Relaxed structures: F-43m BN(100) on R-3c Al2O3(11-23)

6 cells of BN(100) on 1 of Al2O3(11-23), with [011] along [01-1-1]; the film is strained by +4.7% and −1.0% in the plane and −0.7% along its normal. The learned potential PET-MAD placed the film on the substrate, for up to three pairs of terminations. DFT then relaxed up to 6 Å on each side of the interface, with the rest of the substrate held and the rest of the film rigid, and the same atoms of each slab alone.

The strained slab of F-43m BN(100) alone (48 B and 48 N atoms), relaxed in r2SCAN+rVV10:
96
Lattice="5.1145 0 0 2.2049 7.9246 0 0 0 26.88" pbc="T T F"
B 1.614 1.904 6.76
B 4.051 4.544 6.774
B 6.496 7.187 6.774
N 4.232 0.539 7.146
N 1.666 0.625 7.141
N 1.554 3.183 7.141
N 4.106 3.267 7.149
N 3.994 5.821 7.148
N 6.55 5.908 7.145
B 2.948 0.581 8.035
B 5.39 3.225 8.038
B 2.714 5.867 8.043
B 0.394 0.582 8.055
B 2.828 3.221 8.054
B 5.273 5.865 8.055
N 2.912 1.901 8.954
N 5.432 1.903 8.954
N 2.755 4.541 8.953
N 5.35 4.546 8.953
N 2.678 7.19 8.956
N 5.198 7.186 8.954
B 1.614 1.902 9.853
B 4.172 1.903 9.857
B 1.494 4.544 9.855
B 4.053 4.544 9.85
B 3.938 7.186 9.856
B 6.494 7.186 9.851
N 1.674 0.582 10.745
N 4.231 0.582 10.745
N 1.557 3.223 10.745
N 4.114 3.223 10.745
N 3.996 5.865 10.745
N 6.554 5.865 10.745
B 0.395 0.582 11.642
B 2.953 0.582 11.642
B 2.835 3.224 11.642
B 5.392 3.224 11.642
B 2.717 5.865 11.642
B 5.275 5.865 11.642
N 2.894 1.903 12.537
N 5.451 1.903 12.537
N 2.776 4.544 12.537
N 5.334 4.544 12.537
N 2.659 7.186 12.537
N 5.216 7.186 12.537
B 1.615 1.903 13.435
B 4.172 1.903 13.435
B 1.498 4.544 13.435
B 4.055 4.544 13.435
B 3.937 7.186 13.435
B 6.495 7.186 13.435
N 1.674 0.582 14.33
N 4.231 0.582 14.33
N 1.557 3.223 14.33
N 4.114 3.223 14.33
N 3.996 5.865 14.33
N 6.554 5.865 14.33
B 0.395 0.582 15.227
B 2.953 0.582 15.227
B 2.835 3.224 15.227
B 5.392 3.224 15.227
B 2.717 5.865 15.227
B 5.275 5.865 15.227
N 2.894 1.903 16.123
N 5.451 1.903 16.123
N 2.776 4.544 16.123
N 5.334 4.544 16.123
N 2.659 7.186 16.123
N 5.216 7.186 16.123
B 1.616 1.903 17.009
B 4.173 1.903 17.008
B 1.498 4.545 17.008
B 4.055 4.545 17.009
B 3.938 7.186 17.008
B 6.495 7.186 17.009
N 1.672 0.596 17.904
N 4.233 0.568 17.905
N 1.558 3.21 17.905
N 4.112 3.237 17.904
N 3.998 5.851 17.905
N 6.552 5.879 17.904
B 0.396 0.582 18.818
B 2.952 0.582 18.805
B 2.836 3.223 18.818
B 5.392 3.224 18.805
B 2.717 5.865 18.805
B 5.275 5.865 18.818
N 2.905 1.904 19.7
N 5.444 1.899 19.701
N 2.769 4.54 19.701
N 5.344 4.545 19.7
N 2.67 7.187 19.7
N 5.209 7.182 19.701
B 4.174 1.902 20.079
B 1.499 4.544 20.079
B 3.939 7.185 20.079
